Relaxed structures from a DFT study of Si substituting for Al at the Σ5 (310)[001] symmetric tilt grain boundary in CsCl-type NiAl

They can include metastable forms and reference structures, such as a clean host or a free molecule. Learned potentials proposed many of the starting structures, and made any amorphous part.

A periodic cell (Al83Ni84Si), relaxed in r2SCAN with the first 24 atoms held:
168
Lattice="8.5913 0 0 0 9.056 0 0 0 26.1439" pbc="T T T"
Ni 0 1.01 0
Ni 2.864 1.01 0
Ni 5.728 1.01 0
Al 1.432 5.395 0
Al 4.296 5.395 0
Al 7.159 5.395 0
Ni 0 7.196 1.179
Ni 2.864 7.196 1.179
Ni 5.728 7.196 1.179
Al 1.432 2.71 1.275
Al 4.296 2.71 1.275
Al 7.159 2.71 1.275
Al 1.432 0.002 1.853
Al 4.296 0.002 1.853
Al 7.159 0.002 1.853
Al 1.432 0.002 24.291
Al 4.296 0.002 24.291
Al 7.159 0.002 24.291
Al 1.432 2.71 24.869
Al 4.296 2.71 24.869
Al 7.159 2.71 24.869
Ni 0 7.196 24.965
Ni 2.864 7.196 24.965
Ni 5.728 7.196 24.965
Ni 0 4.574 2.01
Ni 2.864 4.574 2.01
Ni 5.728 4.574 2.011
Al 1.432 6.348 2.917
Al 4.296 6.348 2.917
Al 7.16 6.348 2.917
Ni 2.865 1.772 2.973
Ni 5.727 1.771 2.974
Ni 8.59 1.772 2.973
Ni 0 8.183 3.741
Ni 2.866 8.183 3.741
Ni 5.729 8.183 3.74
Al 1.433 3.629 3.854
Al 4.298 3.629 3.856
Al 7.159 3.629 3.856
Al 1.432 0.902 4.75
Ni 0 5.454 4.726
Ni 2.867 5.454 4.726
Ni 5.729 5.457 4.728
Al 4.298 0.902 4.751
Al 7.158 0.902 4.751
Al 1.433 7.284 5.597
Al 4.298 7.284 5.6
Al 7.16 7.284 5.6
Ni -0.001 2.712 5.684
Ni 2.868 2.712 5.684
Ni 5.729 2.713 5.69
Al 1.434 4.548 6.533
Al 4.3 4.551 6.542
Al 7.159 4.551 6.542
Ni -0.001 0.016 6.555
Ni 2.868 0.016 6.555
Ni 5.729 0.017 6.562
Ni 0.003 6.381 7.404
Ni 2.864 6.381 7.403
Ni 5.729 6.388 7.41
Al 1.434 1.81 7.492
Al 4.297 1.811 7.497
Al 7.162 1.81 7.497
Ni 0.004 3.65 8.346
Ni 2.863 3.65 8.346
Ni 5.73 3.644 8.358
Al 1.435 8.188 8.353
Al 4.288 8.184 8.366
Al 7.172 8.183 8.366
Al 1.435 5.465 9.212
Al 4.295 5.465 9.232
Al 7.165 5.466 9.232
Ni 0.004 0.909 9.354
Ni 2.865 0.909 9.354
Ni 5.73 0.91 9.351
Ni 5.731 7.314 10.126
Al 1.435 2.753 10.155
Al 4.287 2.761 10.165
Al 7.174 2.761 10.165
Ni 0.045 7.299 10.18
Ni 2.827 7.299 10.18
Ni 5.731 4.512 11.064
Ni 0.059 4.564 11.093
Ni 2.811 4.564 11.092
Al 1.435 0.046 11.239
Al 4.301 0.032 11.241
Al 7.16 0.032 11.241
Si 1.436 6.389 11.786
Al 4.314 6.359 11.812
Al 7.149 6.36 11.811
Ni 0.005 1.908 11.889
Ni 2.865 1.908 11.889
Ni 5.73 1.905 11.886
Ni 0.027 8.006 13.041
Ni 2.845 8.005 13.041
Al 1.436 3.649 13.1
Al 4.301 3.668 13.08
Al 7.162 3.668 13.08
Ni 5.731 8.043 13.081
Ni 0.001 1.83 14.248
Ni 2.871 1.829 14.248
Ni 5.732 1.827 14.243
Al 1.436 6.289 14.286
Al 4.308 6.316 14.352
Al 7.156 6.316 14.352
Al 1.436 9.023 14.919
Al 4.295 9.024 14.925
Al 7.168 9.024 14.924
Ni 0.007 4.464 15.089
Ni 2.865 4.464 15.089
Ni 5.732 4.454 15.094
Al 1.436 2.686 15.984
Al 4.3 2.686 15.983
Al 7.163 2.686 15.984
Ni 0.021 7.253 16.018
Ni 2.851 7.252 16.017
Ni 5.731 7.266 16.04
Ni 0.005 0.854 16.801
Ni 2.865 0.854 16.801
Ni 5.731 0.856 16.808
Al 1.435 5.415 16.921
Al 4.3 5.416 16.927
Al 7.162 5.416 16.927
Ni 0.003 3.599 17.791
Ni 2.867 3.599 17.791
Ni 5.73 3.593 17.797
Al 1.435 8.142 17.803
Al 4.293 8.14 17.801
Al 7.168 8.14 17.801
Al 1.435 1.771 18.656
Al 4.296 1.77 18.656
Al 7.164 1.77 18.656
Ni 0.005 6.341 18.751
Ni 2.864 6.341 18.751
Ni 5.73 6.345 18.751
Al 1.434 4.512 19.606
Al 4.298 4.514 19.605
Al 7.162 4.514 19.605
Ni 0.003 9.039 19.602
Ni 2.865 9.039 19.602
Ni 5.73 9.04 19.601
Ni 0.002 2.685 20.459
Ni 2.866 2.685 20.459
Ni 5.729 2.684 20.458
Al 1.433 7.256 20.554
Al 4.297 7.257 20.553
Al 7.161 7.256 20.552
Al 1.433 0.883 21.402
Al 4.297 0.882 21.401
Al 7.161 0.882 21.401
Ni 0.002 5.431 21.417
Ni 2.865 5.431 21.417
Ni 5.729 5.433 21.415
Al 1.433 3.613 22.289
Al 4.297 3.613 22.288
Al 7.16 3.614 22.288
Ni 0.001 8.169 22.406
Ni 2.865 8.169 22.406
Ni 5.728 8.169 22.407
Ni 0 1.764 23.173
Ni 2.864 1.764 23.173
Ni 5.728 1.764 23.171
Al 1.432 6.337 23.23
Al 4.296 6.337 23.229
Al 7.16 6.337 23.229
Ni 0 4.568 24.134
Ni 2.864 4.568 24.134
Ni 5.728 4.568 24.132

A periodic cell (Al83Ni84Si), relaxed in r2SCAN with the first 24 atoms held:
168
Lattice="8.5913 0 0 0 9.056 0 0 0 26.1439" pbc="T T T"
Ni 0 1.01 0
Ni 2.864 1.01 0
Ni 5.728 1.01 0
Al 1.432 5.395 0
Al 4.296 5.395 0
Al 7.159 5.395 0
Ni 0 7.196 1.179
Ni 2.864 7.196 1.179
Ni 5.728 7.196 1.179
Al 1.432 2.71 1.275
Al 4.296 2.71 1.275
Al 7.159 2.71 1.275
Al 1.432 0.002 1.853
Al 4.296 0.002 1.853
Al 7.159 0.002 1.853
Al 1.432 0.002 24.291
Al 4.296 0.002 24.291
Al 7.159 0.002 24.291
Al 1.432 2.71 24.869
Al 4.296 2.71 24.869
Al 7.159 2.71 24.869
Ni 0 7.196 24.965
Ni 2.864 7.196 24.965
Ni 5.728 7.196 24.965
Ni 0 4.572 2.011
Ni 2.864 4.572 2.011
Ni 5.728 4.572 2.01
Al 1.432 6.343 2.918
Al 4.297 6.343 2.918
Al 7.159 6.343 2.918
Ni 2.866 1.77 2.966
Ni 5.727 1.772 2.97
Ni 8.589 1.77 2.966
Ni 2.868 8.179 3.738
Ni 5.729 8.179 3.737
Ni 8.59 8.179 3.738
Al 1.433 3.626 3.854
Al 4.297 3.626 3.856
Al 7.159 3.626 3.856
Al 1.432 0.897 4.735
Al 4.301 0.9 4.743
Al 7.156 0.9 4.743
Ni -0.001 5.446 4.734
Ni 2.867 5.446 4.734
Ni 5.729 5.445 4.733
Al 1.433 7.276 5.59
Al 4.302 7.276 5.595
Al 7.156 7.276 5.595
Ni 0.001 2.705 5.681
Ni 2.866 2.705 5.681
Ni 5.729 2.711 5.692
Ni 2.87 0.009 6.53
Ni 8.588 0.009 6.53
Al 1.434 4.538 6.545
Ni 5.729 0.013 6.554
Al 4.289 4.535 6.552
Al 7.17 4.534 6.552
Ni -0.001 6.38 7.396
Ni 2.868 6.38 7.396
Ni 5.729 6.367 7.404
Al 1.434 1.79 7.462
Al 4.293 1.801 7.492
Al 7.166 1.802 7.493
Ni 5.729 3.631 8.349
Al 1.435 8.187 8.334
Al 4.293 8.186 8.35
Al 7.168 8.186 8.35
Ni 0.046 3.601 8.4
Ni 2.822 3.601 8.4
Al 4.292 5.447 9.225
Al 7.169 5.447 9.225
Al 1.434 5.479 9.21
Ni 5.729 0.89 9.347
Ni 0.05 0.942 9.361
Ni 2.818 0.942 9.361
Si 1.435 2.727 10.128
Ni 0.008 7.315 10.114
Ni 2.863 7.315 10.114
Ni 5.731 7.302 10.122
Al 4.318 2.728 10.161
Al 7.143 2.728 10.161
Ni 0.061 4.447 11.031
Ni 2.81 4.447 11.031
Ni 5.731 4.502 11.065
Al 4.286 0.022 11.236
Al 7.175 0.022 11.236
Al 1.435 9.039 11.254
Ni 0.074 1.921 11.833
Ni 2.795 1.921 11.833
Al 1.436 6.339 11.8
Al 4.286 6.341 11.795
Al 7.177 6.341 11.795
Ni 5.73 1.871 11.896
Al 1.437 3.679 13.107
Al 4.294 3.655 13.063
Al 7.17 3.655 13.063
Ni 0 8.027 13.083
Ni 2.872 8.026 13.083
Ni 5.732 8.046 13.066
Ni 0.001 1.83 14.216
Ni 2.872 1.83 14.216
Ni 5.732 1.839 14.249
Al 4.305 6.329 14.345
Al 7.16 6.329 14.345
Al 1.437 6.33 14.351
Al 1.436 9.035 14.929
Al 4.303 9.034 14.931
Al 7.161 9.034 14.931
Ni -0.001 4.471 15.086
Ni 2.874 4.471 15.086
Ni 5.732 4.463 15.077
Al 1.436 2.692 15.966
Al 4.296 2.693 15.976
Al 7.168 2.693 15.976
Ni 0.002 7.269 16.043
Ni 2.871 7.269 16.043
Ni 5.732 7.269 16.045
Ni 0.005 0.866 16.801
Ni 2.866 0.866 16.801
Ni 5.731 0.868 16.81
Al 1.436 5.42 16.926
Al 4.301 5.418 16.925
Al 7.161 5.418 16.925
Ni 0.005 3.597 17.788
Ni 2.866 3.597 17.789
Ni 5.731 3.595 17.791
Al 1.435 8.15 17.81
Al 4.298 8.151 17.812
Al 7.164 8.151 17.812
Al 1.435 1.775 18.656
Al 4.297 1.776 18.658
Al 7.164 1.776 18.658
Ni 0.003 6.347 18.753
Ni 2.867 6.347 18.753
Ni 5.73 6.346 18.752
Al 1.434 4.516 19.603
Al 4.298 4.515 19.603
Al 7.162 4.515 19.603
Ni 0.004 9.045 19.611
Ni 2.865 9.045 19.611
Ni 5.73 9.047 19.608
Ni 0.003 2.688 20.46
Ni 2.865 2.688 20.46
Ni 5.73 2.689 20.461
Al 1.434 7.259 20.555
Al 4.298 7.259 20.555
Al 7.161 7.259 20.555
Al 1.433 0.886 21.406
Al 4.297 0.886 21.405
Al 7.161 0.886 21.405
Ni 0.002 5.433 21.414
Ni 2.865 5.433 21.414
Ni 5.729 5.433 21.414
Al 1.433 3.616 22.289
Al 4.297 3.616 22.289
Al 7.161 3.616 22.289
Ni 0.001 8.171 22.407
Ni 2.865 8.171 22.407
Ni 5.729 8.171 22.407
Ni 0 1.766 23.174
Ni 2.864 1.766 23.174
Ni 5.728 1.766 23.174
Al 1.432 6.338 23.229
Al 4.296 6.338 23.229
Al 7.16 6.338 23.228
Ni 0 4.569 24.133
Ni 2.864 4.569 24.133
Ni 5.728 4.569 24.133

A periodic cell (Al83Ni84Si), relaxed in r2SCAN with the first 24 atoms held:
168
Lattice="8.5913 0 0 0 9.056 0 0 0 26.1439" pbc="T T T"
Ni 0 1.01 0
Ni 2.864 1.01 0
Ni 5.728 1.01 0
Al 1.432 5.395 0
Al 4.296 5.395 0
Al 7.159 5.395 0
Ni 0 7.196 1.179
Ni 2.864 7.196 1.179
Ni 5.728 7.196 1.179
Al 1.432 2.71 1.275
Al 4.296 2.71 1.275
Al 7.159 2.71 1.275
Al 1.432 0.002 1.853
Al 4.296 0.002 1.853
Al 7.159 0.002 1.853
Al 1.432 0.002 24.291
Al 4.296 0.002 24.291
Al 7.159 0.002 24.291
Al 1.432 2.71 24.869
Al 4.296 2.71 24.869
Al 7.159 2.71 24.869
Ni 0 7.196 24.965
Ni 2.864 7.196 24.965
Ni 5.728 7.196 24.965
Ni 0 4.568 2.011
Ni 2.864 4.568 2.011
Ni 5.728 4.568 2.012
Al 1.432 6.337 2.914
Al 4.297 6.337 2.915
Al 7.159 6.337 2.915
Ni 2.865 1.765 2.968
Ni 5.727 1.764 2.967
Ni 8.59 1.765 2.968
Ni 2.867 8.169 3.736
Ni 5.729 8.17 3.736
Ni 8.59 8.169 3.736
Al 1.433 3.614 3.855
Al 4.298 3.615 3.855
Al 7.159 3.614 3.855
Al 1.432 0.886 4.736
Al 4.3 0.885 4.739
Al 7.157 0.886 4.739
Ni -0.001 5.431 4.726
Ni 2.867 5.431 4.726
Ni 5.729 5.433 4.73
Al 1.433 7.255 5.583
Al 4.3 7.259 5.591
Al 7.158 7.258 5.591
Ni 2.868 2.687 5.684
Ni 5.729 2.687 5.686
Ni 8.59 2.687 5.684
Al 1.434 4.515 6.539
Al 4.301 4.516 6.544
Al 7.158 4.516 6.544
Ni 2.869 9.044 6.522
Ni 8.589 9.044 6.522
Ni 5.729 9.051 6.547
Ni 0 6.345 7.391
Ni 2.867 6.345 7.391
Ni 5.729 6.35 7.403
Al 1.434 1.777 7.481
Al 4.29 1.774 7.492
Al 7.169 1.774 7.492
Al 1.434 8.143 8.295
Al 4.29 8.153 8.338
Al 7.171 8.153 8.338
Ni 2.869 3.605 8.354
Ni 5.729 3.589 8.363
Ni 8.59 3.605 8.355
Al 1.435 5.429 9.224
Al 4.29 5.425 9.225
Al 7.17 5.425 9.225
Ni 5.729 0.873 9.328
Ni 0.047 0.849 9.368
Ni 2.821 0.849 9.368
Ni 0.05 7.333 10.134
Ni 2.821 7.334 10.134
Ni 5.731 7.265 10.092
Al 1.435 2.72 10.15
Al 4.285 2.682 10.178
Al 7.176 2.682 10.178
Ni 0.003 4.452 11.071
Ni 2.868 4.452 11.072
Ni 5.731 4.462 11.056
Si 1.434 9.024 11.167
Al 4.323 9.037 11.196
Al 7.138 9.037 11.195
Al 1.436 6.306 11.803
Al 4.294 6.332 11.785
Al 7.168 6.332 11.785
Ni 0.074 1.745 11.892
Ni 2.793 1.744 11.892
Ni 5.731 1.836 11.903
Ni 0.063 8.092 12.967
Ni 2.808 8.093 12.966
Al 4.293 3.648 13.064
Al 7.171 3.648 13.064
Al 1.436 3.654 13.076
Ni 5.732 8.033 13.062
Ni 0.006 1.886 14.255
Ni 2.866 1.886 14.255
Ni 5.732 1.878 14.259
Al 1.437 6.376 14.342
Al 4.291 6.367 14.333
Al 7.174 6.367 14.333
Al 1.436 0.012 14.917
Al 4.289 0.01 14.896
Al 7.175 0.01 14.896
Ni 0.004 4.51 15.075
Ni 2.869 4.51 15.075
Ni 5.732 4.503 15.071
Al 1.436 2.734 15.989
Al 4.299 2.734 15.986
Al 7.164 2.734 15.986
Ni 0.005 7.295 16.046
Ni 2.868 7.294 16.046
Ni 5.732 7.311 16.014
Ni 0.002 0.889 16.798
Ni 2.869 0.889 16.798
Ni 5.731 0.892 16.795
Al 1.435 5.447 16.922
Al 4.303 5.451 16.917
Al 7.159 5.451 16.917
Ni 0.002 3.63 17.798
Ni 2.869 3.63 17.798
Ni 5.731 3.629 17.797
Al 1.435 8.176 17.809
Al 4.303 8.175 17.803
Al 7.159 8.175 17.803
Al 1.435 1.798 18.655
Al 4.299 1.798 18.654
Al 7.162 1.798 18.654
Ni 0 6.369 18.75
Ni 2.869 6.369 18.75
Ni 5.73 6.369 18.746
Ni 0.001 0.01 19.603
Ni 2.868 0.009 19.603
Ni 5.73 0.009 19.602
Al 1.434 4.537 19.606
Al 4.299 4.538 19.606
Al 7.16 4.538 19.606
Ni 0.001 2.706 20.459
Ni 2.866 2.706 20.459
Ni 5.73 2.705 20.46
Al 1.434 7.277 20.552
Al 4.299 7.276 20.552
Al 7.16 7.276 20.552
Al 1.433 0.899 21.401
Al 4.297 0.898 21.402
Al 7.16 0.898 21.402
Ni 0.001 5.449 21.413
Ni 2.866 5.449 21.413
Ni 5.729 5.447 21.418
Al 1.433 3.626 22.289
Al 4.297 3.626 22.29
Al 7.161 3.626 22.29
Ni 0.001 8.18 22.406
Ni 2.865 8.18 22.406
Ni 5.728 8.18 22.407
Ni 0 1.772 23.174
Ni 2.864 1.772 23.173
Ni 5.728 1.772 23.173
Al 1.432 6.345 23.227
Al 4.296 6.345 23.228
Al 7.16 6.345 23.228
Ni 0.001 4.572 24.134
Ni 2.864 4.573 24.134
Ni 5.728 4.573 24.134

A periodic cell (Al83Ni84Si), relaxed in r2SCAN with the first 24 atoms held:
168
Lattice="8.5913 0 0 0 9.056 0 0 0 26.1439" pbc="T T T"
Ni 0 1.01 0
Ni 2.864 1.01 0
Ni 5.728 1.01 0
Al 1.432 5.395 0
Al 4.296 5.395 0
Al 7.159 5.395 0
Ni 0 7.196 1.179
Ni 2.864 7.196 1.179
Ni 5.728 7.196 1.179
Al 1.432 2.71 1.275
Al 4.296 2.71 1.275
Al 7.159 2.71 1.275
Al 1.432 0.002 1.853
Al 4.296 0.002 1.853
Al 7.159 0.002 1.853
Al 1.432 0.002 24.291
Al 4.296 0.002 24.291
Al 7.159 0.002 24.291
Al 1.432 2.71 24.869
Al 4.296 2.71 24.869
Al 7.159 2.71 24.869
Ni 0 7.196 24.965
Ni 2.864 7.196 24.965
Ni 5.728 7.196 24.965
Ni 0 4.571 2.009
Ni 2.864 4.571 2.009
Ni 5.728 4.571 2.009
Al 1.432 6.341 2.917
Al 4.296 6.341 2.916
Al 7.16 6.341 2.916
Ni 0 1.768 2.969
Ni 2.864 1.768 2.969
Ni 5.727 1.767 2.968
Ni 0.001 8.173 3.74
Ni 2.865 8.173 3.74
Ni 5.729 8.173 3.739
Al 1.433 3.622 3.852
Al 4.298 3.622 3.852
Al 7.16 3.622 3.852
Al 1.433 0.89 4.739
Al 4.297 0.891 4.74
Al 7.159 0.891 4.74
Ni 0.001 5.441 4.73
Ni 2.866 5.441 4.729
Ni 5.729 5.441 4.728
Al 1.433 7.264 5.597
Al 4.298 7.265 5.596
Al 7.16 7.265 5.596
Ni 0 2.697 5.674
Ni 2.867 2.697 5.675
Ni 5.729 2.699 5.681
Ni 5.729 0.001 6.538
Al 1.434 4.528 6.538
Al 4.3 4.528 6.541
Al 7.159 4.528 6.541
Ni 2.868 9.054 6.536
Ni 8.59 9.054 6.536
Ni 0 6.354 7.407
Ni 2.867 6.354 7.407
Ni 5.729 6.356 7.404
Al 1.434 1.787 7.475
Al 4.3 1.791 7.486
Al 7.159 1.791 7.486
Ni 0.001 3.617 8.344
Ni 2.867 3.617 8.344
Al 1.435 8.167 8.335
Al 4.303 8.166 8.338
Al 7.158 8.166 8.338
Ni 5.73 3.619 8.363
Al 1.435 5.431 9.237
Al 4.288 5.427 9.24
Al 7.172 5.427 9.24
Ni 2.873 0.887 9.335
Ni 5.73 0.888 9.346
Ni 8.586 0.887 9.335
Al 1.435 2.707 10.117
Ni -0.001 7.295 10.102
Ni 2.872 7.295 10.102
Ni 5.732 7.28 10.114
Al 4.29 2.724 10.171
Al 7.172 2.724 10.171
Ni 5.731 4.485 11.069
Al 4.295 0.006 11.226
Al 7.166 0.006 11.226
Ni 0.067 4.453 11.158
Ni 2.804 4.453 11.158
Al 1.435 9.053 11.201
Al 4.295 6.343 11.801
Al 7.168 6.343 11.801
Al 1.436 6.376 11.795
Ni 0.047 1.881 11.895
Ni 2.822 1.881 11.896
Ni 5.731 1.863 11.894
Si 1.436 3.585 13.073
Al 4.311 3.654 13.073
Al 7.153 3.653 13.073
Ni 0.014 8.042 13.073
Ni 2.859 8.042 13.072
Ni 5.732 8.047 13.073
Ni 0.049 1.88 14.252
Ni 2.825 1.88 14.252
Ni 5.732 1.862 14.254
Al 4.296 6.342 14.346
Al 7.169 6.342 14.346
Al 1.437 6.376 14.352
Al 4.296 0.004 14.921
Al 7.168 0.005 14.92
Al 1.437 9.052 14.945
Ni 0.07 4.451 14.986
Ni 2.805 4.452 14.987
Ni 5.732 4.484 15.078
Al 1.436 2.706 16.03
Al 4.291 2.723 15.976
Al 7.173 2.724 15.975
Ni 0 7.293 16.046
Ni 2.873 7.293 16.046
Ni 5.732 7.277 16.034
Ni 2.875 0.886 16.812
Ni 5.732 0.887 16.801
Ni 8.588 0.886 16.812
Al 1.435 5.43 16.909
Al 4.289 5.426 16.906
Al 7.173 5.426 16.906
Ni 0.003 3.617 17.803
Ni 2.868 3.617 17.803
Ni 5.731 3.619 17.784
Al 1.435 8.165 17.812
Al 4.304 8.164 17.808
Al 7.158 8.164 17.808
Al 1.435 1.787 18.671
Al 4.301 1.791 18.66
Al 7.16 1.791 18.66
Ni 0.001 6.353 18.74
Ni 2.868 6.353 18.74
Ni 5.73 6.355 18.743
Ni 5.73 0 19.608
Al 1.434 4.528 19.607
Al 4.3 4.527 19.604
Al 7.16 4.527 19.604
Ni 0 9.054 19.609
Ni 2.869 9.054 19.609
Ni 0.001 2.697 20.47
Ni 2.868 2.697 20.47
Ni 5.73 2.699 20.463
Al 1.434 7.264 20.548
Al 4.298 7.265 20.549
Al 7.161 7.265 20.549
Al 1.433 0.891 21.405
Al 4.298 0.891 21.405
Al 7.16 0.892 21.405
Ni 0 5.441 21.414
Ni 2.866 5.44 21.414
Ni 5.729 5.441 21.416
Al 1.433 3.622 22.292
Al 4.298 3.622 22.292
Al 7.16 3.622 22.292
Ni 0.001 8.174 22.404
Ni 2.865 8.174 22.404
Ni 5.729 8.173 22.405
Ni 0 1.769 23.174
Ni 2.865 1.769 23.174
Ni 5.728 1.768 23.175
Al 1.432 6.341 23.228
Al 4.296 6.341 23.228
Al 7.16 6.341 23.228
Ni 0 4.571 24.135
Ni 2.864 4.572 24.135
Ni 5.728 4.572 24.135

A slab (Al83Ni84Si, net moment 1.3 μB), relaxed in r2SCAN with the first 24 atoms held:
168
Lattice="8.5913 0 0 0 9.056 0 0 0 38.56" pbc="T T F"
Al 1.433 8.987 15.665
Al 4.297 8.987 15.665
Al 7.16 8.987 15.665
Al 1.433 2.622 16.239
Al 4.297 2.622 16.239
Al 7.16 2.622 16.239
Ni 0.001 7.125 16.329
Ni 2.865 7.125 16.329
Ni 5.728 7.125 16.329
Ni 0.001 0.925 17.533
Ni 2.865 0.925 17.533
Ni 5.728 0.925 17.533
Al 1.433 5.325 17.505
Al 4.297 5.325 17.505
Al 7.16 5.325 17.505
Ni 0.001 7.131 18.692
Ni 2.865 7.131 18.692
Ni 5.728 7.131 18.692
Al 1.433 2.632 18.786
Al 4.297 2.632 18.786
Al 7.16 2.632 18.786
Al 1.433 8.985 19.389
Al 4.297 8.985 19.389
Al 7.16 8.985 19.389
Al 1.434 8.826 6.5
Al 4.298 8.826 6.5
Al 7.161 8.826 6.5
Ni 0.001 4.575 6.643
Ni 2.865 4.575 6.643
Ni 5.729 4.575 6.643
Al 1.433 2.725 7.248
Al 4.297 2.725 7.248
Al 7.161 2.725 7.248
Ni 0.002 7.136 7.399
Ni 2.866 7.136 7.398
Ni 5.729 7.136 7.399
Ni 0.002 0.878 8.125
Ni 2.866 0.878 8.125
Ni 5.729 0.878 8.125
Al 1.433 5.375 8.338
Al 4.297 5.375 8.338
Al 7.161 5.375 8.338
Ni 0.002 3.507 9.208
Ni 2.865 3.507 9.208
Ni 5.729 3.507 9.208
Al 1.434 8.079 9.166
Al 4.298 8.079 9.167
Al 7.161 8.079 9.167
Al 1.434 1.693 10.019
Al 4.298 1.693 10.019
Al 7.162 1.693 10.019
Ni 0.002 6.284 10.15
Ni 2.865 6.284 10.15
Ni 5.729 6.284 10.15
Al 1.434 4.437 10.986
Al 4.297 4.437 10.986
Al 7.161 4.437 10.986
Ni 0.002 8.958 10.995
Ni 2.865 8.958 10.995
Ni 5.729 8.958 10.995
Ni 0.002 2.599 11.845
Ni 2.866 2.599 11.845
Ni 5.729 2.599 11.844
Al 1.433 7.18 11.936
Al 4.297 7.18 11.936
Al 7.161 7.18 11.936
Al 1.433 0.805 12.777
Al 4.297 0.805 12.777
Al 7.161 0.805 12.777
Ni 0.002 5.354 12.795
Ni 2.865 5.354 12.795
Ni 5.729 5.354 12.795
Al 1.433 3.539 13.663
Al 4.297 3.539 13.663
Al 7.161 3.539 13.663
Ni 0.002 8.096 13.777
Ni 2.866 8.096 13.777
Ni 5.729 8.096 13.777
Ni 0.001 1.693 14.533
Ni 2.865 1.693 14.533
Ni 5.729 1.693 14.532
Al 1.433 6.258 14.605
Al 4.297 6.258 14.604
Al 7.161 6.258 14.605
Ni 0.001 4.486 15.504
Ni 2.865 4.486 15.504
Ni 5.729 4.486 15.503
Ni 0.002 4.507 19.499
Ni 2.865 4.507 19.499
Ni 5.729 4.507 19.498
Al 1.433 6.271 20.427
Al 4.297 6.27 20.427
Al 7.161 6.271 20.427
Ni 0.001 1.699 20.488
Ni 2.864 1.699 20.488
Ni 5.728 1.698 20.487
Al 1.433 3.563 21.346
Al 4.297 3.563 21.345
Al 7.161 3.563 21.345
Ni 0.002 8.091 21.276
Ni 2.865 8.091 21.276
Ni 5.729 8.09 21.275
Ni 0.002 5.371 22.234
Ni 2.865 5.371 22.234
Ni 5.729 5.37 22.234
Al 1.433 0.814 22.255
Al 4.297 0.814 22.254
Al 7.161 0.813 22.254
Ni 0.001 2.645 23.149
Ni 2.867 2.645 23.149
Ni 5.73 2.644 23.146
Al 1.434 7.18 23.13
Al 4.299 7.18 23.131
Al 7.16 7.18 23.131
Al 1.434 4.463 24.049
Al 4.3 4.464 24.047
Al 7.16 4.464 24.047
Ni 0 8.974 24.061
Ni 2.869 8.974 24.061
Ni 5.73 8.974 24.06
Al 1.435 1.745 24.944
Al 4.301 1.744 24.944
Al 7.16 1.744 24.944
Ni 0 6.263 24.958
Ni 2.869 6.263 24.958
Ni 5.73 6.264 24.968
Ni 2.874 3.559 25.849
Ni 8.587 3.559 25.849
Ni 5.73 3.557 25.852
Al 1.435 8.069 25.854
Al 4.301 8.07 25.865
Al 7.16 8.07 25.865
Ni 2.874 0.86 26.739
Ni 5.731 0.86 26.747
Ni 8.587 0.86 26.739
Al 1.435 5.347 26.794
Al 4.303 5.348 26.804
Al 7.158 5.348 26.804
Al 1.435 2.684 27.653
Al 4.3 2.679 27.671
Al 7.163 2.679 27.671
Ni 0.005 7.141 27.663
Ni 2.866 7.141 27.663
Ni 5.731 7.144 27.673
Al 1.435 8.981 28.479
Al 4.294 8.978 28.527
Al 7.168 8.977 28.527
Ni 2.879 4.472 28.677
Ni 5.731 4.466 28.71
Ni 8.583 4.472 28.677
Ni 0.028 1.709 29.389
Ni 2.843 1.709 29.388
Ni 5.731 1.725 29.393
Al 1.435 6.284 29.559
Al 4.288 6.301 29.581
Al 7.175 6.301 29.581
Ni 5.731 8.125 30.23
Ni 0.066 8.165 30.253
Ni 2.805 8.165 30.253
Al 1.435 3.534 30.419
Al 4.278 3.483 30.464
Al 7.185 3.483 30.464
Si 1.436 0.74 31.158
Al 4.312 0.704 31.272
Al 7.151 0.704 31.272
Ni 0.095 2.362 31.991
Ni 2.776 2.362 31.991
Ni 5.732 2.441 32.034
